Relaxed point defects in CdSnAs2 (I-42d)

Each is one defect in a periodic cell, named by the atoms that it adds and removes. Nearby atoms may have rearranged, and its site needn't be the most stable one. Unless it was free, the lattice is the bulk crystal's, which may come from another functional.

One As vacancy (As23Cd12Sn12, charge -1), relaxed in r2SCAN+rVV10:
47
Lattice="3.0583 -9.1748 -5.9809 3.0583 9.1748 -5.9809 9.1748 -3.0583 5.9809" pbc="T T T"
Cd 6.224 -2.995 -8.933
Cd 5.961 3.195 -8.773
As 4.674 -4.577 -7.524
As 7.777 -1.535 -7.406
As 4.623 1.414 -7.433
Cd 3.128 -3.052 -6.067
Sn 6.189 -0.107 -5.954
Sn 12.189 -0.015 -5.997
Cd 3.106 3.042 -5.951
Sn 5.681 -6.451 -5.892
Cd 9.134 -3.244 -5.917
As 7.421 -4.767 -4.596
As 13.795 -4.571 -4.486
As 10.702 -1.579 -4.498
As 4.598 -1.537 -4.455
As 7.647 1.535 -4.506
As 4.657 4.597 -4.478
Sn 5.729 -8.903 -3.116
Cd 9.096 -6.074 -3.037
Sn 6.159 -3.107 -3.048
Sn 12.238 -3.065 -3.011
Cd 9.18 0.003 -2.997
Cd 3.171 0.102 -2.963
Sn 6.133 3.033 -2.972
As 7.656 -7.77 -1.601
As 10.74 -10.579 -1.544
As 4.673 -4.576 -1.46
As 10.692 -4.572 -1.525
As 7.635 -1.561 -1.5
As 1.651 -1.544 -1.497
As 10.776 1.542 -1.517
As 7.709 4.573 -1.524
As 4.585 1.648 -1.4
Cd 6.258 -6.205 -0.033
Sn 9.201 -3.037 -0.012
Cd 6.05 -0.049 0
Sn 9.226 3.055 -0.037
Sn 3.15 -3.046 0.056
As 10.718 -7.649 1.432
As 7.647 1.571 1.428
As 7.693 -4.565 1.505
As 10.682 -1.507 1.523
As 4.445 -1.398 1.613
Sn 9.207 0.144 2.947
Sn 9.242 -6.091 2.984
Cd 6.115 -2.975 2.96
Cd 9.087 -3.123 5.789

One As vacancy (As23Cd12Sn12, charge -2, atomic moments summing to 0.6 μB), relaxed in r2SCAN+rVV10:
47
Lattice="3.0583 -9.1748 -5.9809 3.0583 9.1748 -5.9809 9.1748 -3.0583 5.9809" pbc="T T T"
Sn 8.735 0.147 -9.156
Cd 6.089 -2.912 -9.093
Cd 5.955 3.111 -8.869
As 4.646 -4.562 -7.624
As 4.58 1.399 -7.454
As 7.681 -1.6 -7.438
Cd 3.115 -3.102 -6.068
Sn 5.746 -6.35 -5.983
Sn 6.152 -0.106 -5.973
Cd 3.081 3.046 -5.961
Cd 9.173 -3.193 -5.936
Cd 3.639 -8.62 -5.558
As 13.855 -4.371 -4.689
As 7.469 -4.743 -4.604
As 4.571 -1.553 -4.462
As 10.713 -1.566 -4.486
As 7.629 1.531 -4.531
As 4.635 4.611 -4.497
Sn 6.146 -3.12 -3.064
Cd 9.069 -6.145 -3.03
Sn 12.237 -3.131 -3.049
Cd 9.162 0.003 -3.004
Sn 6.106 3.035 -3.002
Cd 3.062 -0.006 -2.924
As 7.588 -7.844 -1.638
As 4.651 -4.63 -1.519
As 10.673 -4.612 -1.536
As 7.616 -1.573 -1.504
As 4.565 1.605 -1.464
As 10.753 1.552 -1.524
As 7.694 4.539 -1.531
As 10.89 -10.72 -1.372
As 1.521 -1.457 -1.3
Sn 9.162 -9.218 -0.058
Cd 6.261 -6.21 -0.058
Sn 3.139 -3.066 0.004
Sn 9.196 -3.057 -0.022
Cd 6.024 -0.052 0.007
Sn 9.246 3.075 -0.004
As 7.643 1.544 1.431
As 10.677 -7.628 1.45
As 7.684 -4.577 1.5
As 10.672 -1.526 1.514
As 4.463 -1.476 1.617
Sn 9.131 0.057 2.974
Sn 9.255 -6.036 3.054
Cd 6.186 -2.982 3.052

One Cd vacancy (As24Cd11Sn12, charge -2), relaxed in r2SCAN+rVV10:
47
Lattice="3.0583 -9.1748 -5.9809 3.0583 9.1748 -5.9809 9.1748 -3.0583 5.9809" pbc="T T T"
Cd 6.025 -2.915 -9.125
As 4.619 -4.572 -7.551
As 7.626 -1.503 -7.508
As 4.59 1.509 -7.518
Sn 6.042 -6.138 -5.984
Cd 3.075 -3.094 -5.974
Cd 9.186 -3.061 -6.015
Sn 6.084 -0.009 -5.996
Cd 3.071 3.05 -5.971
As 4.469 -7.894 -4.809
As 13.881 -4.343 -4.774
As 7.598 -4.596 -4.516
As 10.726 -1.53 -4.484
As 7.605 1.527 -4.496
As 4.62 4.611 -4.474
As 4.564 -1.505 -4.433
Cd 3.153 -6.266 -3.165
Sn 6.05 -9.125 -3.084
Sn 12.289 -3.116 -3.074
Cd 9.164 -6.12 -2.994
Sn 6.106 -3.074 -2.999
Cd 9.165 -0.004 -2.989
Sn 6.113 3.062 -2.985
Cd 2.914 -0.092 -2.826
As 7.62 -7.689 -1.511
As 4.559 -4.616 -1.547
As 10.725 -4.566 -1.509
As 7.631 -1.566 -1.474
As 4.563 1.56 -1.493
As 10.71 1.552 -1.502
As 7.694 4.539 -1.496
As 10.958 -10.781 -1.202
As 1.312 -1.444 -1.182
Sn 9.199 -9.215 -0.05
Cd 6.139 -6.088 0.018
Sn 9.197 -3.066 0.011
Sn 3.057 -3.04 -0.033
Cd 6.077 -0.002 0.037
Sn 9.249 3.081 0.047
As 10.667 -7.665 1.508
As 10.687 -1.533 1.535
As 7.692 1.529 1.5
As 7.695 -4.577 1.553
As 4.587 -1.579 1.57
Sn 9.261 -6.08 3.066
Sn 9.122 -0.039 3.052
Cd 6.275 -2.958 3.156

One Sn vacancy (As24Cd12Sn11, charge -4), loosely relaxed in r2SCAN+rVV10:
47
Lattice="3.0583 -9.1748 -5.9809 3.0583 9.1748 -5.9809 9.1748 -3.0583 5.9809" pbc="T T T"
Cd 6.151 -0.015 -11.875
Sn 9.127 -0.137 -8.883
Cd 6.29 -2.905 -8.756
Cd 5.949 2.921 -8.741
As 4.591 -4.583 -7.443
As 7.436 -1.123 -7.184
As 4.764 1.187 -7.152
Cd 9.001 -2.953 -6.145
Cd 3.174 3.017 -6.129
Sn 6.107 -6.161 -5.975
Sn 12.226 0.006 -5.976
Sn 6.128 6.076 -5.977
Cd 3.151 -2.931 -5.812
Cd 9.078 2.883 -5.832
As 4.961 -1.333 -4.777
As 7.24 1.305 -4.808
As 7.603 -4.585 -4.498
As 10.686 -1.544 -4.528
As 4.625 -7.632 -4.381
As 13.727 -4.573 -4.375
As 4.565 4.631 -4.433
Cd 3.211 -0.162 -3.193
Cd 9.027 0.157 -3.233
Sn 5.968 -3.031 -3.1
Sn 6.206 2.989 -3.121
Cd 9.177 -6.092 -2.994
Cd 9.17 6.096 -2.989
Sn 12.279 -2.888 -2.89
As 7.654 -1.581 -1.621
As 4.565 1.559 -1.577
As 10.734 -10.688 -1.481
As 7.646 -7.676 -1.51
As 4.613 -4.622 -1.464
As 10.739 -4.558 -1.497
As 1.577 -1.528 -1.515
As 10.648 1.541 -1.538
As 7.598 4.561 -1.478
Sn 9.16 -3.048 -0.055
Cd 6.146 0.002 -0.11
Sn 9.201 3.106 0.017
As 10.727 -7.673 1.534
As 7.668 -4.621 1.464
As 4.597 -1.516 1.455
As 10.71 -1.541 1.456
As 7.686 1.516 1.482
Sn 9.188 -6.121 2.996
Sn 9.229 -0.009 2.985

One Sn vacancy (As24Cd12Sn11, charge -3, atomic moments summing to 0.6 μB), loosely relaxed in r2SCAN+rVV10:
47
Lattice="3.0583 -9.1748 -5.9809 3.0583 9.1748 -5.9809 9.1748 -3.0583 5.9809" pbc="T T T"
Cd 6.161 -0.006 -11.905
Sn 9.108 -0.112 -8.887
Cd 6.241 -2.93 -8.784
Cd 5.988 2.938 -8.772
As 4.579 -4.582 -7.437
As 7.401 -1.158 -7.201
As 4.793 1.21 -7.177
Cd 9.028 -2.966 -6.078
Cd 3.15 3.025 -6.057
Sn 6.115 -6.157 -5.99
Sn 6.131 6.084 -5.98
Cd 3.145 -2.939 -5.793
Cd 9.086 2.887 -5.827
As 4.968 -1.33 -4.797
As 7.241 1.325 -4.8
As 7.593 -4.578 -4.494
As 10.706 -1.527 -4.507
As 4.622 -7.623 -4.405
As 13.742 -4.582 -4.417
As 4.586 4.626 -4.432
Cd 3.217 -0.171 -3.203
Cd 9.021 0.158 -3.222
Sn 5.966 -3.022 -3.091
Sn 6.208 2.991 -3.098
Cd 9.18 -6.099 -2.993
Sn 12.245 3.059 -2.975
Sn 12.297 -2.946 -2.896
As 7.65 -1.578 -1.617
As 4.565 1.551 -1.583
As 10.734 -10.683 -1.492
As 7.638 -7.67 -1.509
As 4.621 -4.614 -1.459
As 10.734 -4.569 -1.491
As 1.587 -1.527 -1.521
As 10.657 1.527 -1.537
As 7.608 4.582 -1.486
Sn 9.155 -3.051 -0.054
Cd 6.13 -0.006 -0.105
Sn 9.177 -9.165 0
Sn 9.188 3.092 0.016
As 10.718 -7.669 1.54
As 7.667 -4.621 1.464
As 10.704 -1.556 1.465
As 4.581 -1.512 1.471
As 7.672 1.512 1.476
Cd 6.12 -3.068 2.98
Sn 9.224 0.002 2.983

One interstitial As atom (As25Cd12Sn12, charge +1), relaxed in r2SCAN+rVV10:
49
Lattice="3.0583 -9.1748 -5.9809 3.0583 9.1748 -5.9809 9.1748 -3.0583 5.9809" pbc="T T T"
Cd 6.121 3.019 -8.995
Cd 7.144 -2.999 -8.913
As 4.07 -4.701 -7.378
As 4.55 1.589 -7.413
As 7.945 -1.251 -7.324
Sn 6.042 -6.047 -6.127
Cd 9.295 -3.097 -5.962
Sn 12.227 -0.051 -5.986
Sn 6.086 0.033 -6.012
Cd 3.115 8.96 -5.85
As 4.929 4.489 -4.711
As 4.617 -7.634 -4.563
As 7.621 -4.592 -4.628
As 4.616 -1.511 -4.516
As 7.722 1.427 -4.538
As 13.548 -4.691 -4.364
As 10.736 -1.535 -4.441
Sn 6.241 -9.059 -3.096
Cd 9.172 -6.064 -3.073
Sn 6.178 -3.062 -3.113
Sn 6.211 2.944 -3.11
Cd 9.1 6.058 -3.051
Cd 2.974 -0.044 -3.04
Sn 12.193 3.025 -2.997
Sn 12.185 -2.997 -2.87
Cd 9.197 -0.036 -2.934
As 4.722 -4.621 -1.651
As 4.48 1.619 -1.662
As 7.577 4.513 -1.587
As 7.76 -7.642 -1.527
As 10.578 -4.495 -1.503
As 1.548 -1.632 -1.508
As 7.56 -1.521 -1.523
As 10.672 1.57 -1.465
As 10.585 -10.957 -1.344
Sn 3.27 -3.082 -0.181
Cd 5.982 0.093 -0.142
Cd 6.156 -6.16 -0.047
Sn 9.057 -3.018 -0.007
Sn 9.024 3.014 -0.043
Cd 12.014 -5.934 0.128
Cd 12.136 0.073 0.116
As 4.614 -1.509 1.42
As 10.644 -7.687 1.519
As 7.639 -4.617 1.488
As 10.577 -1.542 1.514
As 7.538 1.461 1.467
As 10.97 2.186 2.417
Sn 8.867 -0.237 3.008

One interstitial As atom (As25Cd12Sn12, charge -1), relaxed in r2SCAN+rVV10:
49
Lattice="3.0583 -9.1748 -5.9809 3.0583 9.1748 -5.9809 9.1748 -3.0583 5.9809" pbc="T T T"
Cd 6.304 -2.813 -9.22
Sn 9.548 -0.206 -8.751
Cd 6.127 3.005 -8.722
As 4.615 -4.261 -7.721
As 7.709 -1.511 -7.388
As 4.553 1.483 -7.325
Sn 5.84 -5.774 -6.003
Cd 3.08 -2.963 -5.976
Cd 9.019 3.108 -5.968
Cd 9.229 -3.082 -5.905
Sn 6.196 0.025 -5.902
Cd 3.095 3.225 -5.916
As 5.431 -9.012 -5.05
As 3.879 -7.162 -4.997
As 13.801 -4.4 -4.637
As 10.79 -1.486 -4.475
As 7.568 -4.561 -4.439
As 4.614 -1.441 -4.411
As 7.561 1.629 -4.377
As 4.743 4.599 -4.423
Cd 9.176 0.046 -3.056
Cd 9.155 -6.109 -2.978
Sn 6.118 -3.001 -2.953
Sn 12.297 -3.022 -2.997
Cd 9.266 5.512 -3.013
Cd 2.976 -0.004 -2.886
Sn 5.807 2.8 -2.728
As 10.294 -10.444 -2.003
As 10.709 -4.499 -1.525
As 4.547 -4.448 -1.467
As 1.385 -1.589 -1.479
As 7.657 -1.468 -1.488
As 10.715 1.562 -1.541
As 7.539 4.425 -1.457
As 7.662 -7.565 -1.356
As 4.047 1.224 -0.769
Sn 9.243 -9.122 0.01
Sn 9.236 -2.947 -0.02
Sn 9.235 3.11 -0.021
Sn 3.073 -2.928 0.1
Cd 6.206 -0.043 0.198
As 7.852 -4.722 1.325
As 10.839 -7.695 1.515
As 10.737 -1.445 1.53
As 7.742 1.635 1.493
As 4.898 -1.795 1.694
Sn 9.258 -6.21 2.905
Sn 9.224 0.117 2.978
Cd 8.702 -2.895 5.4

One interstitial As atom (As25Cd12Sn12, charge -3), loosely relaxed in r2SCAN+rVV10:
49
Lattice="3.0583 -9.1748 -5.9809 3.0583 9.1748 -5.9809 9.1748 -3.0583 5.9809" pbc="T T T"
Cd 6.031 -0.196 -11.785
Cd 5.992 -2.59 -9.119
Sn 9.196 -0.033 -8.95
As 4.787 -4.674 -7.731
As 7.655 -1.456 -7.379
As 4.451 1.92 -7.317
Cd 3.336 -2.953 -6.367
Sn 6.065 0.178 -6.053
Sn 6.114 -6.143 -6.004
Cd 9.267 -3.029 -5.961
Sn 6.078 6.017 -5.97
Cd 9.15 2.999 -5.914
Cd 2.901 3.018 -5.354
As 4.647 -1.496 -4.562
As 4.607 -7.698 -4.482
As 7.601 -4.553 -4.52
As 13.27 -4.489 -4.528
As 10.602 -1.327 -4.453
As 7.535 1.607 -4.405
As 4.61 4.71 -4.252
Cd 3.038 -6.045 -3.069
Sn 6.096 -3.039 -3.014
Sn 12.264 -2.72 -2.963
Cd 9.14 -5.96 -2.893
Cd 3.224 -0.013 -2.91
Cd 9.133 0.248 -2.834
Sn 6.238 3.266 -2.838
Cd 9.174 5.976 -2.835
As 11.631 1.039 -2.055
As 7.641 -7.642 -1.491
As 4.614 -4.595 -1.495
As 10.757 -4.376 -1.532
As 1.609 -1.522 -1.476
As 7.62 -1.546 -1.49
As 10.709 -10.764 -1.374
As 4.708 1.592 -1.436
As 7.829 4.444 -1.147
Sn 8.771 2.01 -0.545
As 11.235 2.428 -0.056
Sn 9.181 -9.156 -0.007
Sn 9.091 -3.1 -0.001
Cd 6.042 -0.115 0.15
As 10.992 -7.589 1.093
As 7.692 -4.657 1.543
As 4.534 -1.692 1.59
As 10.494 -1.729 1.72
As 7.478 1.475 1.704
Sn 9.548 -6.12 2.716
Sn 9.047 -0.025 3.078

One interstitial As atom (As25Cd12Sn12, charge +2, atomic moments summing to 0.6 μB), relaxed in r2SCAN+rVV10:
49
Lattice="3.0583 -9.1748 -5.9809 3.0583 9.1748 -5.9809 9.1748 -3.0583 5.9809" pbc="T T T"
Cd 7.189 -2.916 -8.944
As 4.221 -4.666 -7.454
As 4.573 1.559 -7.453
As 7.933 -1.221 -7.285
Sn 6.085 -6.084 -6.108
Sn 6.063 0.045 -5.971
Sn 12.213 -0.033 -5.979
Cd 9.242 -3.089 -5.896
Cd 3.129 9.015 -5.895
As 4.827 4.424 -4.685
As 4.603 -7.611 -4.55
As 7.575 -4.591 -4.571
As 4.594 -1.53 -4.52
As 7.69 1.469 -4.518
As 13.602 -4.695 -4.41
As 10.759 -1.55 -4.434
Sn 6.234 -9.028 -3.076
Cd 9.173 -6.071 -3.078
Sn 6.117 -3.062 -3.062
Cd 3.056 -6.122 -3.014
Cd 2.998 -0.033 -3.05
Cd 9.188 -0.041 -2.963
Sn 6.198 2.95 -3.024
Cd 9.117 6.075 -3.027
Sn 12.196 -3.037 -2.875
As 4.654 -4.612 -1.574
As 4.513 1.559 -1.606
As 7.75 -7.617 -1.511
As 10.583 -4.518 -1.507
As 1.535 -1.606 -1.529
As 7.573 -1.534 -1.533
As 10.684 1.568 -1.513
As 7.566 4.561 -1.538
As 10.598 -10.894 -1.353
Sn 3.18 -3.052 -0.129
Cd 6.017 0.021 -0.092
Sn 9.037 3.002 -0.081
Cd 6.142 -6.145 -0.032
Sn 9.053 -3.041 -0.017
Cd 12.096 -0.031 0.013
Cd 12.052 -5.976 0.069
As 10.66 -7.68 1.492
As 7.626 -4.609 1.494
As 10.574 -1.569 1.505
As 4.574 -1.522 1.466
As 7.562 1.47 1.467
As 11.023 2.119 2.248
Sn 9.152 -6.136 2.951
Sn 8.909 -0.216 2.997

One interstitial As atom (As25Cd12Sn12, charge -2, atomic moments summing to 0.5 μB), loosely relaxed in r2SCAN+rVV10:
49
Lattice="3.0583 -9.1748 -5.9809 3.0583 9.1748 -5.9809 9.1748 -3.0583 5.9809" pbc="T T T"
Cd 6.008 -0.16 -11.74
Cd 5.967 -2.596 -9.071
Sn 9.209 -0.031 -8.929
As 4.791 -4.662 -7.698
As 7.694 -1.511 -7.382
As 4.631 1.673 -7.358
Cd 3.326 -2.961 -6.34
Sn 6.127 -6.142 -6.001
Sn 6.156 0.065 -5.977
Sn 6.088 6.066 -5.972
Cd 9.307 -3.063 -5.909
Cd 9.177 3.054 -5.916
Cd 3.149 3.001 -5.642
As 4.644 -7.708 -4.484
As 7.583 -4.543 -4.506
As 13.277 -4.503 -4.498
As 4.602 -1.48 -4.524
As 10.594 -1.304 -4.427
As 7.526 1.657 -4.432
As 4.556 4.756 -4.296
As 10.495 -7.696 -4.216
Cd 3.071 -6.093 -3.064
Sn 6.065 -3.047 -3
Sn 12.225 -2.758 -2.971
Cd 3.128 0.088 -2.961
Cd 9.106 -5.938 -2.866
Sn 6.132 3.24 -2.868
Cd 9 0.232 -2.806
Cd 9.224 5.931 -2.821
As 11.491 1.116 -2.089
As 7.632 -7.64 -1.463
As 4.585 -4.592 -1.486
As 10.751 -4.395 -1.514
As 7.577 -1.578 -1.458
As 1.604 -1.465 -1.461
As 10.732 -10.767 -1.389
As 4.688 1.56 -1.43
As 7.776 4.403 -1.223
Sn 8.672 1.999 -0.499
As 11.184 2.543 -0.161
Sn 9.188 -9.166 -0.013
Sn 9.126 -3.078 0.013
Cd 6.028 -0.126 0.195
As 11.005 -7.625 1.122
As 7.764 -4.669 1.564
As 4.543 -1.717 1.64
As 10.57 -1.539 1.559
Sn 9.633 -6.112 2.744
Sn 9.078 -0.007 3.072

One interstitial Sn atom (As24Cd12Sn13, charge +4), loosely relaxed in r2SCAN+rVV10:
49
Lattice="3.0583 -9.1748 -5.9809 3.0583 9.1748 -5.9809 9.1748 -3.0583 5.9809" pbc="T T T"
Cd 6.241 -3.116 -8.761
As 4.54 -4.579 -7.475
As 7.657 -1.418 -7.449
As 4.678 1.511 -7.449
Sn 6.073 -6.043 -5.955
Cd 9.159 3.002 -5.971
Cd 9.081 -3.019 -5.92
Sn 6.111 -0.016 -5.89
Cd 3.097 2.807 -5.865
Sn 3.023 5.981 -5.819
As 13.655 -4.494 -4.646
As 4.614 -7.608 -4.477
As 7.609 -4.577 -4.462
As 10.863 -1.662 -4.525
As 4.784 4.532 -4.46
As 4.583 -1.564 -4.436
As 7.689 1.471 -4.413
Cd 9.19 -0.276 -3.082
Cd 3.116 0.089 -3.058
Sn 6.113 -9.13 -3
Cd 3.047 -6.098 -3.02
Cd 9.114 -6.102 -2.961
Sn 6.135 -3.061 -2.977
Cd 9.166 6.099 -2.997
Sn 12.223 -3.046 -2.808
Sn 6.152 2.819 -2.829
As 10.667 -10.641 -1.581
As 7.474 4.663 -1.574
As 7.631 -7.678 -1.476
As 4.651 -4.644 -1.547
As 10.667 -4.596 -1.461
As 1.473 -1.713 -1.451
As 7.616 -1.546 -1.46
As 10.606 1.62 -1.513
As 4.492 1.503 -1.369
Cd 12.266 -12.018 -0.09
Sn 9.173 -9.194 -0.047
Cd 12.217 -6.089 0.024
Sn 3.313 -3.103 -0.008
Sn 9.139 -3.068 -0.025
Cd 6.13 -0.005 0.043
Sn 8.895 3.152 -0.049
As 10.693 -7.699 1.433
As 7.598 -4.562 1.443
As 4.588 -1.492 1.549
As 7.598 1.566 1.525
As 10.573 -1.567 1.562
Sn 9.119 -6.156 2.757
Sn 9.136 0.069 2.972

Cd in place of one As atom (As23Cd13Sn12, charge -3), relaxed in r2SCAN+rVV10:
48
Lattice="3.0583 -9.1748 -5.9809 3.0583 9.1748 -5.9809 9.1748 -3.0583 5.9809" pbc="T T T"
Cd 6.259 -3.026 -9.05
Sn 9.262 -0.204 -8.98
As 4.627 -4.463 -7.553
As 4.641 1.487 -7.499
As 7.697 -1.603 -7.37
Sn 6.084 -6.034 -6.022
Sn 6.122 -0.037 -5.968
Cd 3.026 -3.122 -5.895
Cd 9.263 -3.09 -5.879
Cd 14.628 -2.617 -5.734
Cd 4.877 -8.166 -4.933
As 7.723 1.512 -4.566
As 4.691 4.587 -4.574
As 13.671 -4.66 -4.47
As 7.65 -4.588 -4.468
As 10.823 -1.53 -4.47
As 4.58 -1.507 -4.409
Cd 3.093 -6.589 -3.526
Sn 6.235 3.066 -3.079
Cd 9.394 5.756 -3.123
Cd 9.157 -6.171 -2.961
Sn 6.096 -3.111 -2.982
Cd 9.224 -0.012 -2.983
Sn 12.227 -3.122 -2.925
Cd 3.087 0.045 -2.791
As 10.527 -10.6 -1.766
As 4.339 -4.611 -1.73
As 10.775 1.609 -1.569
As 7.551 -7.707 -1.532
As 7.608 -1.545 -1.494
As 4.702 1.722 -1.506
As 7.711 4.563 -1.495
As 10.666 -4.583 -1.434
As 1.518 -0.957 -0.911
Cd 5.986 -6.006 -0.203
Sn 9.166 -9.101 -0.079
Sn 9.139 -3.042 0.028
Sn 3.076 -2.917 -0.044
Cd 6.008 -0.037 0.034
Cd 12.23 -0.002 -0.049
Sn 9.167 2.967 -0.034
As 7.846 -4.854 1.359
As 10.658 -7.763 1.518
As 10.726 -1.548 1.516
As 7.651 1.486 1.487
As 4.749 -1.777 1.587
Sn 9.239 0.043 2.983
Sn 9.533 -5.962 3.156

Cd in place of one Sn atom (As24Cd13Sn11, charge -2), relaxed in r2SCAN+rVV10:
48
Lattice="3.0583 -9.1748 -5.9809 3.0583 9.1748 -5.9809 9.1748 -3.0583 5.9809" pbc="T T T"
Cd 6.096 0.003 -11.898
Cd 6.196 -3.057 -8.966
Sn 9.171 -0.072 -8.982
Cd 6.043 3.048 -8.961
As 4.593 -4.596 -7.477
As 7.642 -1.482 -7.491
As 4.574 1.488 -7.481
Sn 6.119 -6.126 -5.991
Cd 9.117 -3.041 -6.037
Cd 6.107 -0.004 -5.995
Sn 12.194 -0.002 -5.992
Cd 3.095 3.032 -6.019
Sn 6.131 6.082 -5.984
Cd 3.081 -3.025 -5.94
Cd 9.167 3.011 -5.899
As 4.626 -7.636 -4.459
As 7.603 -4.58 -4.484
As 4.624 -1.53 -4.476
As 10.672 -1.53 -4.514
As 7.608 1.5 -4.476
As 4.637 4.55 -4.486
As 13.716 -4.588 -4.428
Cd 9.167 -6.103 -2.987
Sn 6.041 -3.074 -3.003
Sn 12.219 -2.981 -2.99
Cd 3.06 -0.074 -2.991
Cd 9.18 0.055 -2.997
Sn 6.193 3.038 -3.008
Sn 12.238 3.054 -2.983
Cd 9.172 6.115 -2.991
As 10.706 -10.674 -1.486
As 7.623 -7.675 -1.518
As 4.592 -4.626 -1.474
As 10.717 -4.55 -1.504
As 7.658 -1.585 -1.538
As 4.584 1.566 -1.529
As 10.715 1.566 -1.458
As 7.648 4.576 -1.465
As 1.508 -1.56 -1.444
Cd 6.144 0.008 -0.062
Sn 9.186 -3.051 -0.012
Sn 9.187 3.083 0.009
As 4.603 -1.528 1.446
As 10.655 -7.636 1.462
As 7.69 -4.58 1.499
As 10.696 -1.532 1.504
As 7.67 1.533 1.49
Sn 9.187 0.003 2.986

Cd in place of one Sn atom (As24Cd13Sn11, charge -1, atomic moments summing to 0.6 μB), relaxed in r2SCAN+rVV10:
48
Lattice="3.0583 -9.1748 -5.9809 3.0583 9.1748 -5.9809 9.1748 -3.0583 5.9809" pbc="T T T"
Cd 6.099 0.007 -11.909
Cd 6.171 -3.075 -8.983
Sn 9.177 -0.058 -8.987
Cd 6.059 3.06 -8.984
As 4.592 -4.596 -7.477
As 7.618 -1.481 -7.523
As 4.597 1.493 -7.503
Sn 6.123 -6.125 -5.992
Cd 9.107 -3.029 -6.027
Cd 6.114 -0.005 -5.956
Sn 12.197 -0.004 -5.989
Cd 3.093 3.02 -5.998
Sn 6.135 6.087 -5.979
Cd 3.077 -3.033 -5.943
Cd 9.179 3.019 -5.91
As 4.626 -7.636 -4.472
As 7.603 -4.571 -4.49
As 4.625 -1.543 -4.486
As 10.67 -1.525 -4.511
As 7.613 1.527 -4.482
As 4.646 4.542 -4.489
As 13.721 -4.583 -4.442
Cd 9.165 -6.104 -2.994
Sn 6.047 -3.075 -2.989
Sn 12.214 -2.999 -2.983
Cd 3.067 -0.079 -2.993
Cd 9.168 0.051 -2.996
Sn 6.188 3.042 -2.981
Sn 12.238 3.055 -2.965
As 10.704 -10.676 -1.487
As 7.629 -7.672 -1.519
As 4.589 -4.626 -1.476
As 10.707 -4.557 -1.504
As 7.662 -1.584 -1.535
As 4.582 1.558 -1.529
As 10.707 1.554 -1.46
As 7.652 4.593 -1.464
As 1.517 -1.556 -1.445
Cd 6.142 0.004 -0.063
Sn 9.186 -3.052 0
Sn 9.177 3.078 0.024
As 4.606 -1.528 1.45
As 10.649 -7.628 1.462
As 7.691 -4.586 1.502
As 10.698 -1.535 1.51
As 7.664 1.524 1.491
Cd 6.12 -3.058 2.986
Sn 9.184 0.004 2.995

Sn in place of one Cd atom (As48Cd23Sn25, charge +2), relaxed in r2SCAN+rVV10:
96
Lattice="-9.1748 -9.1748 -5.9809 9.1748 -9.1748 -5.9809 6.1165 -6.1165 11.9617" pbc="T T T"
As 1.545 -16.812 -10.45
Cd -0.058 -15.256 -8.936
As -4.617 -13.704 -7.485
As 1.543 -13.746 -7.481
As 1.528 -19.862 -7.436
Cd -3.085 -15.259 -5.968
Cd 3.075 -15.271 -5.96
Sn 0.002 -12.244 -5.984
Sn 6.112 -12.25 -6.042
Cd -3.023 -9.169 -5.977
Cd 3.031 -9.182 -5.975
Sn 0.007 -18.341 -5.944
Sn -6.104 -12.243 -5.914
As 4.605 -19.897 -4.465
As 1.522 -16.808 -4.475
As -1.498 -13.764 -4.49
As 4.649 -13.73 -4.473
As -4.588 -10.692 -4.482
As 1.497 -10.716 -4.486
As 7.632 -10.71 -4.468
As 4.592 -7.651 -4.479
As -1.487 -7.641 -4.48
Cd 3.069 -18.34 -2.981
Sn 0.007 -15.284 -2.988
Sn 6.128 -15.294 -2.981
Cd 9.235 -12.263 -2.955
Cd -3.038 -12.244 -2.983
Cd 3.058 -12.225 -2.994
Sn -6.105 -9.231 -2.955
Sn 0.004 -9.181 -2.988
Sn 6.112 -9.113 -2.953
Cd -3.062 -6.147 -2.995
Cd 3.039 -6.111 -2.977
As 4.58 -22.919 -1.513
As -1.508 -16.807 -1.505
As 4.582 -16.78 -1.491
As 1.539 -13.783 -1.504
As 7.648 -13.778 -1.496
As -1.528 -10.679 -1.496
As 4.614 -10.688 -1.511
As -4.607 -7.673 -1.491
As 1.541 -7.689 -1.5
As 7.649 -7.653 -1.455
As -1.515 -4.589 -1.504
Cd 0.027 -18.36 -0.016
Cd 6.118 -18.319 -0.004
Sn 3.052 -15.278 0.008
Sn 9.19 -15.281 -0.002
Cd 0.024 -12.222 -0.019
Cd 6.127 -12.233 0.009
Sn -3.067 -9.195 0.001
Sn 3.08 -9.179 -0.005
Cd 0.008 -6.154 -0.003
Sn 0 0.001 0.001
Sn 3.05 -21.396 0.065
As 4.567 -19.846 1.499
As 1.549 -16.824 1.495
As 7.671 -16.798 1.489
As -1.543 -13.772 1.457
As 4.569 -13.762 1.493
As 10.685 -13.759 1.515
As 1.571 -10.705 1.483
As 7.678 -10.707 1.507
As -1.572 -7.653 1.486
As 4.571 -7.647 1.49
As 1.549 -4.616 1.496
Sn 3.057 -18.32 3.007
Sn 9.155 -18.349 2.973
Cd 12.205 -15.356 2.963
Cd 6.12 -15.278 2.997
Cd 0.033 -15.236 2.96
Sn -2.994 -12.225 2.962
Sn 3.081 -12.22 2.979
Sn 9.173 -12.24 3.007
Cd 0.016 -9.165 2.96
Cd 6.121 -9.174 2.991
Sn 3.069 -6.137 2.999
As 4.604 -16.841 4.487
As 10.678 -16.848 4.485
As 1.564 -13.743 4.48
As 7.644 -13.727 4.501
As 10.743 -10.757 4.477
As -1.529 -10.705 4.477
As 4.594 -10.724 4.486
As 1.525 -7.625 4.486
As 4.591 -4.615 4.474
Sn 0.015 -12.227 5.916
Sn 6.119 -12.217 5.992
Cd 3.027 -9.214 5.969
Sn 6.124 -6.13 5.95
Cd 3.074 -3.087 5.997
As 4.597 -7.65 7.436
As 1.475 -10.743 7.489
As 7.635 -10.679 7.481
Sn 6.064 -9.183 8.939
As 7.656 -7.661 10.452
